Relaxed structures from a DFT study of the reaction Si-O + H2 → Si-H + H-O of one molecule with one Si-O bond in amorphous SiO2

They can include metastable forms, forms that only their symmetry keeps from distorting, and reference structures, such as a clean host or a free molecule. Many lattices were held, and may come from another functional. Learned potentials proposed many of the starting structures, and made any amorphous part.

A cell of the film with the gas or its products, at a minimum along the reaction's path (2 H, 72 O and 36 Si atoms), relaxed in r2SCAN+rVV10:
110
Lattice="11.7281 0.0129 -0.0083 0.0129 11.4017 0.174 -0.0083 0.174 11.5722" pbc="T T T"
Si 3.355 1.864 0.226
Si 11.434 8.811 0.185
Si 2.319 10.344 0.235
O 2.419 0.556 0.272
O 3.593 5.324 0.419
Si 5.202 5.412 0.502
O 0.757 9.982 0.496
O 8.776 6.44 0.789
O 7.818 11.178 0.927
O 11.316 3.334 0.986
O 3.194 9.496 1.317
H 7.679 3.662 1.519
O 10.839 8.031 1.487
O 5.83 9.455 1.526
O 3.838 2.47 1.659
Si 9.34 7.498 1.881
Si 7.316 9.988 1.909
O 8.339 8.754 1.993
O 5.465 5.664 2.084
H 7.681 4.011 2.174
O 4.344 0.039 2.297
Si 4.445 9.858 2.277
Si 0.04 3.707 2.491
O 1.578 3.285 2.724
Si 4.484 1.529 2.814
O 11.632 5.305 2.867
O 6.063 1.772 3.075
O 8.702 1.367 3.306
O 9.449 6.694 3.286
O 10.788 2.892 3.437
O 7.16 10.677 3.372
Si 4.922 5.552 3.618
Si 7.235 0.806 3.68
O 3.818 4.385 3.751
O 4.407 9.291 3.775
Si 2.673 3.261 3.924
Si 10.776 6.08 4.005
O 3.509 1.859 4.068
Si 9.438 2.524 4.18
O 4.18 6.835 4.25
O 8.32 3.694 4.309
O 6.263 5.356 4.497
O 11.463 7.337 4.781
Si 4.086 8.269 4.97
O 10.455 5.013 5.196
O 7.063 0.822 5.28
O 1.79 3.421 5.266
Si 7.28 4.434 5.31
O 2.603 8.619 5.534
O 9.857 2.018 5.648
O 6.379 3.306 6.04
O 9.563 8.824 5.983
Si 10.894 7.915 6.199
O 5.083 8.387 6.247
O 8.152 5.274 6.396
Si 6.701 1.796 6.511
Si 9.757 5.281 6.653
Si 2.099 3.706 6.813
O 2.316 5.311 6.925
O 0.38 8.677 6.937
O 9.355 11.129 6.939
Si 9.434 1.288 7.023
Si 1.989 8.817 7.019
O 10.326 6.707 7.126
O 7.164 9.601 7.135
Si 8.782 9.655 7.135
O 5.394 1.193 7.196
O 3.436 2.958 7.268
O 7.981 1.835 7.503
Si 5.771 8.905 7.619
O 2.352 10.235 7.706
O 0.9 3.238 7.776
O 10.148 4.178 7.751
O 2.695 7.686 7.976
O 10.563 1.623 8.119
Si 4.376 2.01 8.144
Si 2.249 6.17 8.283
Si 11.164 3.099 8.405
O 4.831 9.938 8.461
O 6.093 7.676 8.645
O 9.256 9.124 8.595
O 3.505 0.834 8.839
O 0.714 6.24 8.79
Si 3.411 10.618 8.884
O 5.279 2.966 9.108
O 3.076 5.4 9.447
O 7.852 6.159 9.939
O 11.24 3.27 10
O 8.435 11.23 10.02
Si 6.778 7.376 10.085
Si 8.828 9.649 10.059
Si 0.243 6.46 10.312
O 2.848 10.121 10.324
O 10.405 6.24 10.363
Si 5.832 2.773 10.625
O 7.568 8.738 10.565
O 7.269 2.063 10.704
O 0.531 7.964 10.812
Si 2.586 4.86 10.913
O 2.633 3.239 10.97
Si 9.012 5.778 10.997
O 10.102 9.542 11.028
Si 8.292 0.877 11.089
O 4.8 1.653 11.193
O 1.105 5.427 11.22
O 5.728 6.862 11.213
Si 10.334 3.123 11.335
O 9.108 4.192 11.257
O 9.689 1.635 11.448
O 5.804 4.196 11.429

A cell of the film with the gas or its products, at a minimum along the reaction's path (2 H, 72 O and 36 Si atoms), relaxed in r2SCAN+rVV10:
110
Lattice="11.7281 0.0129 -0.0083 0.0129 11.4017 0.174 -0.0083 0.174 11.5722" pbc="T T T"
O 9.637 1.513 0.11
Si 3.521 1.717 0.086
O 2.449 0.509 0.163
Si 2.314 10.293 0.25
O 4.168 5.119 0.275
O 0.71 7.33 0.351
O 0.734 9.947 0.433
Si 11.511 8.659 0.472
Si 5.445 5.916 0.864
O 9.06 6.48 0.886
O 8.018 10.925 0.905
O 11.346 3.371 1.005
H 6.578 5.077 1.245
O 3.097 9.489 1.425
O 5.699 9.691 1.434
O 3.802 2.332 1.552
O 10.579 8.51 1.794
Si 7.234 9.919 1.889
Si 9.263 7.571 2.056
O 7.96 8.501 2.083
O 4.916 6.559 2.278
Si 4.37 9.851 2.354
Si 0.02 3.688 2.54
Si 4.419 1.518 2.8
O 6.032 1.694 2.83
O 1.54 3.266 2.836
O 4.121 11.365 2.826
O 11.582 5.291 2.888
O 8.621 1.402 3.315
O 7.175 10.641 3.332
O 9.431 6.726 3.425
O 10.731 2.871 3.457
Si 7.157 0.785 3.578
O 3.716 4.581 3.59
Si 4.704 5.845 3.727
O 4.556 9.038 3.724
Si 2.687 3.405 3.976
O 8.243 3.873 4.011
O 3.618 2.077 4.089
Si 9.299 2.636 4.117
Si 10.769 6.05 4.062
O 6.176 5.485 4.316
O 3.957 6.797 4.789
O 11.523 7.275 4.816
O 6.793 0.793 5.138
Si 7.207 4.527 5.089
Si 4.09 8.369 5.107
O 10.439 4.967 5.238
O 1.894 3.594 5.367
O 2.65 8.983 5.529
O 9.485 2.273 5.681
O 6.32 3.352 5.773
O 9.622 8.87 5.875
O 8.076 5.29 6.247
Si 10.902 7.909 6.189
Si 6.386 1.825 6.3
O 5.143 8.533 6.32
Si 9.659 5.297 6.643
O 9.276 11.227 6.724
O 4.942 1.353 6.812
O 0.398 8.646 6.93
Si 9.092 1.356 6.956
Si 1.838 3.731 6.966
Si 1.994 8.858 7.002
Si 8.854 9.717 7.03
O 10.258 6.725 7.106
O 7.25 9.643 7.198
O 1.723 5.308 7.289
O 7.57 1.693 7.403
O 0.562 2.995 7.623
O 3.163 3.113 7.626
O 2.801 7.632 7.732
Si 5.862 8.96 7.697
O 9.977 4.276 7.845
O 2.306 10.184 7.856
Si 4.185 1.978 8.096
O 10.098 1.688 8.162
Si 10.895 3.063 8.412
Si 2.248 6.3 8.445
O 9.501 9.178 8.415
O 4.889 9.969 8.535
O 6.242 7.727 8.707
O 3.441 0.768 8.861
O 5.369 2.617 8.991
Si 3.428 10.553 8.961
O 3.298 5.495 9.388
O 1.024 6.818 9.362
O 11.103 3.176 10.009
O 8.098 6.287 10.047
Si 9.286 9.455 9.977
Si 6.99 7.499 10.134
O 9.332 11.037 10.241
O 7.399 1.327 10.277
Si 6.064 2.215 10.397
O 2.927 9.99 10.397
O 7.852 8.85 10.472
O 10.749 5.908 10.621
O 3.064 3.138 10.719
Si 3.051 4.761 10.83
Si 0.555 6.332 10.825
O 10.509 8.786 10.769
Si 8.572 0.606 11.105
Si 9.224 5.803 11.111
O 4.953 1.311 11.175
O 6.402 3.585 11.165
O 1.547 5.151 11.306
O 5.937 7.187 11.326
Si 10.304 3.127 11.417
H 7.337 3.762 11.375
O 9.05 4.201 11.395

A cell of the film after the reaction (2 H, 72 O and 36 Si atoms), relaxed in r2SCAN+rVV10:
110
Lattice="11.7281 0.0129 -0.0083 0.0129 11.4017 0.174 -0.0083 0.174 11.5722" pbc="T T T"
O 9.633 1.517 0.109
Si 3.526 1.719 0.089
O 2.458 0.508 0.163
O 4.188 5.112 0.269
Si 2.321 10.291 0.255
O 0.704 7.327 0.382
O 0.739 9.949 0.429
Si 11.512 8.664 0.474
Si 5.462 5.91 0.863
O 9.074 6.488 0.875
O 8.018 10.924 0.902
O 11.352 3.361 1.008
H 6.589 5.066 1.251
O 3.092 9.492 1.44
O 5.694 9.699 1.428
O 3.798 2.335 1.556
O 10.564 8.534 1.788
Si 7.23 9.919 1.883
Si 9.259 7.579 2.049
O 7.947 8.496 2.074
O 4.924 6.558 2.271
Si 4.372 9.857 2.359
Si 0.015 3.681 2.546
Si 4.418 1.523 2.804
O 6.032 1.699 2.83
O 4.122 11.37 2.834
O 1.533 3.261 2.852
O 11.574 5.286 2.887
O 8.614 1.397 3.334
O 7.17 10.639 3.327
O 9.429 6.732 3.416
O 10.721 2.867 3.461
Si 7.147 0.78 3.581
O 3.711 4.587 3.581
Si 4.7 5.849 3.721
O 4.57 9.043 3.727
Si 2.687 3.411 3.984
O 8.234 3.878 4.004
O 3.62 2.084 4.095
Si 9.288 2.64 4.122
Si 10.762 6.05 4.057
O 6.169 5.489 4.319
O 3.949 6.803 4.777
O 11.52 7.274 4.811
O 6.763 0.778 5.137
Si 7.198 4.525 5.086
Si 4.097 8.371 5.106
O 10.428 4.97 5.236
O 1.906 3.612 5.38
O 2.662 8.996 5.532
O 9.462 2.294 5.693
O 6.308 3.345 5.759
O 9.629 8.885 5.866
O 8.067 5.28 6.25
Si 10.9 7.913 6.181
Si 6.359 1.821 6.292
O 5.154 8.52 6.319
Si 9.651 5.3 6.643
O 9.267 11.241 6.717
O 4.912 1.361 6.804
O 0.402 8.64 6.922
Si 9.066 1.365 6.96
Si 1.818 3.722 6.979
Si 1.998 8.85 6.999
Si 8.86 9.727 7.024
O 10.242 6.735 7.096
O 7.256 9.64 7.198
O 1.677 5.291 7.333
O 7.54 1.687 7.399
O 0.536 2.965 7.6
O 3.137 3.106 7.653
O 2.802 7.608 7.706
Si 5.87 8.952 7.695
O 9.979 4.29 7.852
O 2.304 10.163 7.874
Si 4.171 1.973 8.103
O 10.056 1.702 8.177
Si 10.882 3.063 8.412
O 9.517 9.193 8.406
Si 2.246 6.298 8.455
O 4.893 9.959 8.531
O 6.253 7.72 8.704
O 3.441 0.755 8.869
O 5.362 2.61 8.989
Si 3.434 10.539 8.968
O 3.305 5.494 9.387
O 1.053 6.853 9.392
O 11.111 3.172 10.007
O 8.121 6.287 10.034
Si 9.302 9.455 9.971
Si 7.009 7.494 10.128
O 9.348 11.034 10.248
O 7.4 1.316 10.266
Si 6.071 2.215 10.389
O 2.944 9.979 10.41
O 7.868 8.847 10.462
O 10.769 5.905 10.618
O 3.068 3.137 10.721
Si 3.063 4.761 10.829
Si 0.57 6.34 10.842
O 10.526 8.781 10.758
Si 8.575 0.604 11.102
O 6.426 3.591 11.137
Si 9.243 5.806 11.103
O 4.963 1.322 11.184
O 1.563 5.157 11.316
O 5.963 7.177 11.325
Si 10.311 3.125 11.416
H 7.363 3.762 11.35
O 9.063 4.205 11.394

A cell of the film with the gas or its products, at a minimum along the reaction's path (2 H, 72 O and 36 Si atoms), relaxed in r2SCAN+rVV10:
110
Lattice="11.3752 -0.1831 0.0838 -0.1831 11.777 0.3769 0.0838 0.3769 11.9592" pbc="T T T"
O 2.488 0.073 0.341
Si 6.723 1.797 0.339
O 9.538 5.919 0.271
Si 2.962 10.407 0.44
O 10.816 10.856 0.481
Si 1.764 1.368 0.983
O 5.341 1.714 1.181
Si 3.926 5.652 1.277
O 7.912 1.925 1.42
O 4.418 4.134 1.429
O 9.46 8.944 1.592
Si 9.755 5.49 1.826
O 3.596 9.79 1.779
O 2.853 2.135 1.891
O 5.109 6.543 1.901
Si 10.384 10.248 1.918
O 0.547 1.04 1.995
O 2.536 5.92 2.033
Si 4.359 2.658 2.061
O -0.054 5.538 2.126
O 8.955 4.144 2.153
O 6.991 8.242 2.388
Si 8.501 2.705 2.706
O 9.075 6.628 2.728
Si 8.581 8.141 2.671
O 0.305 9.969 2.679
O 9.46 11.322 2.704
Si 1.235 6.038 2.971
Si 5.774 7.401 3.061
H 8.693 11.048 3.22
O 9.764 1.949 3.319
O 1.039 7.566 3.44
Si 3.864 9.734 3.354
Si 11.207 1.253 3.491
O 4.781 2.703 3.633
O 4.687 8.392 3.715
O 4.769 11.001 3.81
O 7.377 2.823 3.876
Si 0.974 9.114 3.876
O 0.763 2.568 4.13
O 8.858 8.811 4.12
O 2.459 9.703 4.145
O 1.437 5.108 4.29
O 6.35 6.462 4.252
H 11.165 0.103 4.392
Si 6.009 2.45 4.669
Si 0.598 3.914 4.99
O 7.177 10.598 4.958
O 10.406 4.178 5.115
O 5.959 0.908 5.16
O 0.142 9.265 5.233
Si 5.654 11.133 5.164
Si 8.104 9.363 5.439
O 8.668 6.138 5.498
Si 7.131 6.637 5.66
O 5.905 3.298 6.056
O 7.169 8.201 6.076
Si 9.47 4.914 6.194
O 4.973 10.179 6.278
O 1.08 3.65 6.519
O 9.244 9.826 6.471
Si 10.796 9.417 6.71
O 8.355 3.903 6.787
O 6.442 5.743 6.816
Si 6.783 4.169 7.108
O 2.685 11.059 7.07
O 3.062 8.424 7.227
Si 3.773 9.896 7.31
O 0.104 10.86 7.345
O 10.398 5.484 7.38
O 1.586 1.325 7.617
O 10.866 8.105 7.639
Si 0.732 2.682 7.755
O 10.507 2.087 7.872
O 1.385 6.499 8.006
Si 1.433 11.501 7.996
Si 11.161 6.629 8.212
Si 2.597 7.469 8.474
O 6.572 3.901 8.69
O 4.327 9.977 8.805
O 3.897 6.715 9.081
O 8.339 0.989 9.208
Si 9.912 1.368 9.199
O 1.045 3.373 9.194
O 1.68 10.918 9.491
O 10.579 6.596 9.719
O 1.919 8.321 9.678
O 10.567 11.777 9.825
O 6.442 10.748 9.975
Si 7.001 4.543 10.134
O 8.579 4.953 10.18
Si 5.066 9.956 10.216
O 6.094 5.871 10.363
Si 4.805 6.85 10.43
Si 1.287 9.612 10.374
O 10.273 2.263 10.507
Si 0.282 3.286 10.638
O 5.277 8.399 10.638
O 11.04 9.365 10.607
Si 7.504 11.716 10.67
Si 9.941 5.593 10.808
Si 10.27 10.729 11.028
O 11.126 4.545 11.181
O 8.665 10.704 11.194
O 6.744 3.431 11.278
O 4.232 10.815 11.302
O 7.022 0.793 11.486
O 1.279 2.669 11.737
O 3.868 6.412 11.677
O 1.919 9.758 11.852

A cell of the film after the reaction (2 H, 72 O and 36 Si atoms), relaxed in r2SCAN+rVV10:
110
Lattice="11.3752 -0.1831 0.0838 -0.1831 11.777 0.3769 0.0838 0.3769 11.9592" pbc="T T T"
O 2.503 0.068 0.327
Si 6.768 1.773 0.35
Si 2.97 10.395 0.441
O 10.786 10.84 0.464
Si 1.797 1.368 0.977
O 5.4 1.731 1.209
Si 3.909 5.652 1.288
O 7.983 1.819 1.437
O 4.438 4.142 1.427
O 9.436 8.917 1.578
Si 9.705 5.49 1.818
O 3.599 9.788 1.786
H 9.008 0.119 1.856
O 2.897 2.122 1.882
O 5.051 6.565 1.949
Si 10.333 10.242 1.904
O 0.582 1.053 1.994
O 2.487 5.863 2.006
Si 4.392 2.669 2.067
O 8.915 4.123 2.119
O 11.263 5.365 2.237
O 6.942 8.273 2.414
Si 8.523 2.687 2.715
O 8.976 6.613 2.693
Si 8.537 8.149 2.671
O 0.223 9.997 2.718
O 9.387 11.271 2.718
Si 1.204 6.044 2.96
Si 5.736 7.424 3.099
O 9.814 1.953 3.289
O 1.05 7.591 3.381
Si 3.842 9.753 3.368
Si 11.257 1.261 3.496
O 4.802 2.719 3.641
O 4.645 8.408 3.758
O 4.748 11.016 3.824
O 7.396 2.779 3.877
Si 0.946 9.124 3.869
O 0.801 2.581 4.137
O 8.859 8.763 4.13
O 2.419 9.747 4.126
O 1.404 5.143 4.302
O 6.323 6.483 4.283
H 11.194 0.102 4.382
Si 6.021 2.437 4.682
Si 0.603 3.923 5.001
O 7.154 10.583 4.982
O 10.399 4.14 5.131
O 5.944 0.902 5.18
Si 5.647 11.125 5.175
O 0.149 9.213 5.251
Si 8.112 9.371 5.426
O 8.657 6.099 5.478
Si 7.136 6.641 5.676
O 5.927 3.299 6.059
O 7.205 8.197 6.103
Si 9.468 4.9 6.2
O 4.959 10.168 6.282
O 1.095 3.656 6.526
O 9.256 9.842 6.454
Si 10.795 9.412 6.711
O 8.366 3.894 6.823
O 6.458 5.741 6.84
Si 6.791 4.165 7.126
O 2.685 11.053 7.076
O 3.057 8.412 7.23
Si 3.766 9.884 7.313
O 0.11 10.861 7.333
O 10.404 5.496 7.366
O 1.593 1.322 7.625
O 10.859 8.117 7.665
Si 0.746 2.684 7.759
O 10.521 2.091 7.878
O 1.388 6.496 8.01
Si 1.433 11.496 7.998
Si 11.164 6.633 8.211
Si 2.604 7.458 8.481
O 6.566 3.883 8.707
O 4.313 9.956 8.812
O 3.905 6.703 9.088
O 8.347 0.995 9.21
Si 9.925 1.359 9.197
O 1.059 3.376 9.197
O 1.676 10.908 9.493
O 10.593 6.584 9.721
O 1.934 8.308 9.692
O 10.561 11.754 9.804
O 6.431 10.76 9.949
Si 7.017 4.528 10.142
O 8.591 4.945 10.155
Si 5.073 9.941 10.21
O 6.096 5.844 10.386
Si 4.817 6.84 10.436
Si 1.293 9.601 10.376
O 10.302 2.235 10.516
Si 0.3 3.279 10.641
O 5.309 8.386 10.627
O 11.045 9.342 10.6
Si 7.506 11.705 10.65
Si 9.947 5.581 10.802
Si 10.264 10.703 11.005
O 11.125 4.53 11.187
O 8.657 10.677 11.163
O 6.816 3.418 11.306
O 4.244 10.788 11.309
O 7.045 0.769 11.492
O 1.309 2.675 11.737
O 3.877 6.425 11.688
O 1.916 9.756 11.858
O 9.607 6.283 12.216

A cell of the film with the gas or its products, at a minimum along the reaction's path (2 H, 72 O and 36 Si atoms), relaxed in r2SCAN+rVV10:
110
Lattice="11.7281 0.0129 -0.0083 0.0129 11.4017 0.174 -0.0083 0.174 11.5722" pbc="T T T"
Si 11.425 8.785 0.248
O 2.415 0.522 0.295
Si 3.352 1.829 0.259
Si 2.31 10.311 0.273
O 3.605 5.281 0.431
Si 5.21 5.381 0.545
O 0.743 9.967 0.527
O 8.758 6.445 0.878
O 7.793 11.147 0.946
O 11.321 3.291 1.025
O 3.168 9.468 1.373
O 5.801 9.439 1.546
O 10.82 8.047 1.57
O 3.787 2.446 1.7
Si 7.285 9.972 1.936
Si 9.325 7.505 1.963
O 5.444 5.625 2.132
O 8.313 8.749 2.059
Si 4.427 9.838 2.32
Si 0.021 3.675 2.532
O 4.326 11.419 2.521
O 1.553 3.259 2.787
Si 4.449 1.512 2.851
O 11.603 5.279 2.882
O 6.03 1.773 3.089
O 8.654 1.365 3.336
O 9.444 6.7 3.364
O 7.117 10.67 3.39
O 10.766 2.856 3.476
Si 7.189 0.795 3.701
Si 4.879 5.536 3.662
O 3.781 4.365 3.807
O 4.424 9.268 3.817
Si 2.644 3.234 3.987
Si 10.78 6.06 4.04
O 3.49 1.838 4.118
Si 9.378 2.547 4.181
O 8.289 3.756 4.202
O 4.125 6.821 4.277
O 6.207 5.364 4.559
O 11.485 7.309 4.816
Si 4.078 8.251 5.01
O 10.477 4.979 5.223
O 6.992 0.776 5.297
O 1.757 3.376 5.328
Si 7.283 4.438 5.283
O 2.603 8.631 5.573
O 9.706 2.084 5.689
O 6.443 3.279 6.038
O 9.557 8.788 6.002
Si 10.897 7.894 6.223
O 5.08 8.344 6.287
O 8.163 5.284 6.356
Si 6.653 1.759 6.526
Si 9.756 5.267 6.664
Si 2.038 3.688 6.874
O 9.365 11.106 6.899
Si 9.371 1.261 7.038
O 2.231 5.298 6.961
O 0.369 8.672 6.964
Si 1.978 8.808 7.055
Si 8.781 9.638 7.144
O 5.311 1.22 7.192
O 10.334 6.685 7.15
O 7.162 9.577 7.162
O 3.376 2.966 7.361
O 7.899 1.7 7.56
Si 5.772 8.877 7.655
O 0.845 3.213 7.84
O 10.111 4.17 7.775
O 2.339 10.217 7.758
O 2.675 7.664 8.002
O 10.498 1.612 8.133
Si 4.326 2 8.201
Si 2.208 6.157 8.321
Si 11.098 3.082 8.445
O 4.827 9.915 8.489
O 9.257 9.126 8.613
H 7.672 3.674 8.713
O 6.098 7.656 8.694
H 7.435 4.374 8.764
O 3.491 0.801 8.9
O 0.687 6.243 8.863
Si 3.408 10.587 8.93
O 5.223 2.936 9.182
O 3.057 5.376 9.463
O 11.138 3.263 10.04
O 7.876 6.184 10.025
Si 6.778 7.378 10.144
Si 8.835 9.633 10.085
O 8.468 11.217 10.052
Si 0.24 6.414 10.397
O 2.854 10.074 10.37
O 10.408 6.171 10.475
O 7.555 8.752 10.599
O 7.265 2.028 10.713
Si 5.831 2.746 10.678
Si 2.596 4.816 10.93
O 0.534 7.907 10.924
O 2.65 3.195 10.974
Si 8.284 0.852 11.124
Si 8.999 5.76 11.106
O 10.102 9.484 11.055
O 4.817 1.621 11.274
O 1.115 5.363 11.265
O 5.732 6.843 11.267
Si 10.287 3.107 11.409
O 9.056 4.179 11.425
O 9.665 1.612 11.522
O 5.837 4.167 11.494

A cell of the film with the gas or its products, at a minimum along the reaction's path (2 H, 72 O and 36 Si atoms), relaxed in r2SCAN+rVV10:
110
Lattice="11.7281 0.0129 -0.0083 0.0129 11.4017 0.174 -0.0083 0.174 11.5722" pbc="T T T"
Si 3.48 1.692 0.035
O 2.423 0.478 0.121
O 9.693 1.453 0.051
O 4.157 5.042 0.189
O 0.652 7.32 0.24
Si 2.301 10.261 0.198
Si 11.476 8.656 0.426
O 0.725 9.924 0.399
H 7.049 4.22 0.762
Si 5.407 5.854 0.813
O 9.092 6.476 0.809
O 7.994 10.922 0.842
O 11.34 3.354 0.95
O 6.613 4.892 1.297
O 3.097 9.452 1.36
O 5.697 9.658 1.375
O 3.792 2.308 1.495
O 10.584 8.483 1.771
Si 7.231 9.899 1.828
Si 9.261 7.542 2.001
O 7.964 8.485 2.017
O 4.9 6.504 2.217
Si 4.367 9.817 2.293
Si 0.011 3.668 2.484
Si 4.407 1.486 2.742
O 6.02 1.669 2.774
O 1.534 3.241 2.766
O 11.581 5.27 2.84
O 4.115 11.334 2.755
O 8.612 1.388 3.243
O 7.167 10.622 3.272
O 10.724 2.851 3.405
O 9.415 6.691 3.368
Si 7.153 0.766 3.519
O 3.719 4.532 3.544
Si 4.698 5.803 3.677
O 4.548 9.009 3.666
Si 2.673 3.366 3.915
O 3.596 2.031 4.03
O 8.236 3.845 3.979
Si 10.757 6.025 4.009
Si 9.293 2.61 4.065
O 6.158 5.475 4.303
O 3.925 6.767 4.711
O 11.506 7.255 4.762
Si 7.2 4.51 5.047
Si 4.072 8.334 5.043
O 6.807 0.778 5.083
O 10.432 4.943 5.188
O 1.867 3.549 5.298
O 2.637 8.958 5.47
O 9.488 2.219 5.622
O 6.322 3.33 5.74
O 9.601 8.831 5.834
Si 10.892 7.883 6.138
O 8.071 5.278 6.202
Si 6.4 1.801 6.254
O 5.122 8.487 6.263
Si 9.654 5.274 6.594
O 9.267 11.181 6.698
O 4.958 1.321 6.766
Si 9.1 1.317 6.91
Si 1.834 3.711 6.893
O 0.385 8.632 6.873
Si 1.981 8.845 6.944
Si 8.829 9.674 6.99
O 10.264 6.696 7.061
O 7.223 9.603 7.142
O 1.746 5.296 7.185
O 7.58 1.663 7.362
O 3.163 3.088 7.543
O 0.565 2.998 7.582
Si 5.836 8.918 7.641
O 2.787 7.625 7.686
O 9.96 4.242 7.788
O 2.293 10.176 7.79
Si 4.183 1.961 8.029
O 10.118 1.658 8.104
Si 10.892 3.045 8.362
Si 2.23 6.278 8.367
O 9.451 9.123 8.382
O 4.868 9.937 8.475
O 6.204 7.685 8.659
O 3.443 0.754 8.803
O 5.355 2.632 8.929
Si 3.414 10.536 8.9
O 3.262 5.461 9.322
O 0.983 6.771 9.263
Si 9.201 9.456 9.929
O 11.095 3.164 9.957
O 8.039 6.227 10.012
Si 6.946 7.45 10.09
O 9.151 11.053 10.105
O 7.4 1.507 10.341
O 2.905 9.976 10.336
Si 5.995 2.272 10.372
O 7.794 8.804 10.437
O 10.698 5.89 10.51
O 3.005 3.104 10.665
Si 0.501 6.31 10.73
Si 2.999 4.73 10.762
O 10.439 8.872 10.756
Si 8.542 0.632 11.058
O 4.92 1.297 11.115
H 6.152 3.544 11.062
Si 9.19 5.754 11.057
O 1.508 5.147 11.241
O 5.891 7.122 11.277
Si 10.294 3.102 11.367
O 9.031 4.157 11.359

A cell of the film after the reaction (2 H, 72 O and 36 Si atoms), relaxed in r2SCAN+rVV10:
110
Lattice="11.7281 0.0129 -0.0083 0.0129 11.4017 0.174 -0.0083 0.174 11.5722" pbc="T T T"
O 9.728 1.438 0.039
Si 3.495 1.705 0.042
O 2.439 0.488 0.121
O 4.171 5.064 0.201
Si 2.309 10.272 0.202
O 0.647 7.327 0.275
Si 11.48 8.672 0.428
O 0.733 9.937 0.402
Si 5.419 5.893 0.804
O 9.11 6.467 0.816
O 8.015 10.922 0.84
O 11.382 3.329 0.942
O 6.688 4.929 1.095
O 3.101 9.465 1.369
O 5.699 9.678 1.369
O 3.782 2.315 1.512
O 10.571 8.513 1.766
Si 7.237 9.904 1.817
H 6.995 4.698 1.98
Si 9.263 7.553 1.989
O 7.952 8.479 2.004
O 4.909 6.515 2.222
Si 4.374 9.829 2.295
Si 0.017 3.664 2.478
Si 4.407 1.493 2.752
O 6.021 1.68 2.776
O 1.532 3.242 2.797
O 11.573 5.268 2.824
O 4.12 11.339 2.78
O 8.605 1.384 3.256
O 7.169 10.621 3.266
O 10.715 2.853 3.392
O 9.414 6.701 3.36
Si 7.144 0.761 3.521
O 3.712 4.551 3.542
Si 4.693 5.815 3.679
O 4.562 9.006 3.661
Si 2.68 3.376 3.932
O 8.222 3.857 3.935
O 3.611 2.048 4.046
Si 10.757 6.03 3.994
Si 9.287 2.616 4.054
O 6.177 5.444 4.241
O 3.963 6.775 4.739
O 11.511 7.256 4.749
Si 7.205 4.501 5.045
Si 4.092 8.351 5.049
O 6.775 0.767 5.081
O 10.428 4.946 5.171
O 1.898 3.579 5.322
O 2.652 8.968 5.467
O 9.453 2.26 5.622
O 6.325 3.325 5.726
O 9.613 8.847 5.821
Si 10.898 7.891 6.124
O 8.079 5.266 6.193
Si 6.382 1.795 6.253
O 5.14 8.516 6.265
Si 9.667 5.274 6.586
O 9.274 11.203 6.664
O 4.939 1.341 6.775
Si 9.086 1.33 6.902
Si 1.833 3.706 6.92
O 0.396 8.636 6.857
Si 1.992 8.843 6.939
O 10.263 6.704 7.043
Si 8.847 9.694 6.979
O 7.242 9.622 7.146
O 1.694 5.281 7.247
O 7.563 1.653 7.356
O 0.561 2.949 7.549
O 3.162 3.101 7.585
Si 5.856 8.934 7.647
O 2.789 7.606 7.661
O 9.99 4.251 7.781
O 2.311 10.166 7.797
O 10.095 1.668 8.101
Si 4.19 1.973 8.06
Si 10.903 3.036 8.354
Si 2.224 6.286 8.389
O 9.482 9.148 8.366
O 4.885 9.943 8.487
O 6.227 7.69 8.646
O 3.449 0.754 8.818
O 5.368 2.638 8.948
Si 3.427 10.538 8.91
O 3.271 5.479 9.335
O 1.006 6.821 9.299
O 11.141 3.147 9.943
Si 9.222 9.463 9.917
O 8.049 6.224 10.014
Si 6.965 7.452 10.081
O 9.162 11.057 10.098
O 7.409 1.502 10.341
O 2.914 9.976 10.343
Si 6.022 2.308 10.401
O 7.818 8.804 10.421
O 10.704 5.906 10.512
O 3.016 3.122 10.679
O 10.463 8.88 10.744
Si 3.011 4.748 10.775
Si 0.503 6.328 10.75
Si 8.557 0.637 11.053
O 4.937 1.321 11.134
H 6.211 3.566 11.103
Si 9.191 5.732 11.064
O 9.085 4.137 11.339
O 1.518 5.167 11.252
O 5.887 7.153 11.259
Si 10.334 3.086 11.353
